Relaxed surfaces of HfSr2S4 (Pbca)

Miller indices refer to the conventional cell with roughly a = 6.8 Å, b = 6.9 Å, c = 15.1 Å. A slab's termination, or an adsorbate's site, needn't be the most stable one. Unless it was free, the lattice is the bulk crystal's, which may come from another functional.

A (100) slab (8 Hf, 32 S and 16 Sr atoms), relaxed in r2SCAN+rVV10:
56
Lattice="7.0494 0 0 0 15.0299 0 0 0 28.2634" pbc="T T F"
S 5.748 0.151 7.76
S 4.827 7.666 7.76
S 6.976 5.044 9.069
S 3.598 12.559 9.069
Hf 3.873 0.013 9.186
Hf 6.701 7.528 9.186
Sr 0.246 2.2 9.281
Sr 3.279 9.715 9.281
Sr 3.963 5.26 9.352
Sr 6.612 12.775 9.352
S 3.325 2.432 9.456
S 0.199 9.947 9.456
S 2.073 7.245 10.339
S 1.452 14.76 10.339
S 5.541 7.286 11.25
S 5.033 14.801 11.25
S 6.989 2.521 12.223
S 3.585 10.036 12.223
Sr 0.41 5.317 12.338
Sr 3.115 12.832 12.338
Hf 0.206 0.021 12.45
Sr 4.016 2.259 12.529
Hf 3.319 7.536 12.45
Sr 6.558 9.774 12.529
S 3.394 5.041 12.805
S 0.131 12.556 12.805
S 2.255 0.3 13.756
S 1.27 7.815 13.756
S 5.78 0.3 14.508
S 4.794 7.815 14.508
S 6.918 5.041 15.459
S 3.656 12.556 15.459
Sr 0.491 2.259 15.734
Sr 3.034 9.774 15.734
Hf 3.731 0.021 15.813
Hf 6.843 7.536 15.813
Sr 3.935 5.317 15.925
Sr 6.639 12.832 15.925
S 3.465 2.521 16.041
S 0.06 10.036 16.041
S 2.016 7.286 17.013
S 1.509 14.801 17.013
S 5.598 7.245 17.924
S 4.976 14.76 17.924
S 6.85 2.432 18.807
S 3.724 9.947 18.807
Sr 0.438 5.26 18.911
Sr 3.087 12.775 18.911
Sr 3.771 2.2 18.982
Sr 6.803 9.715 18.982
Hf 0.349 0.013 19.077
Hf 3.176 7.528 19.077
S 3.451 5.044 19.194
S 0.073 12.559 19.194
S 2.223 0.151 20.504
S 1.302 7.666 20.504
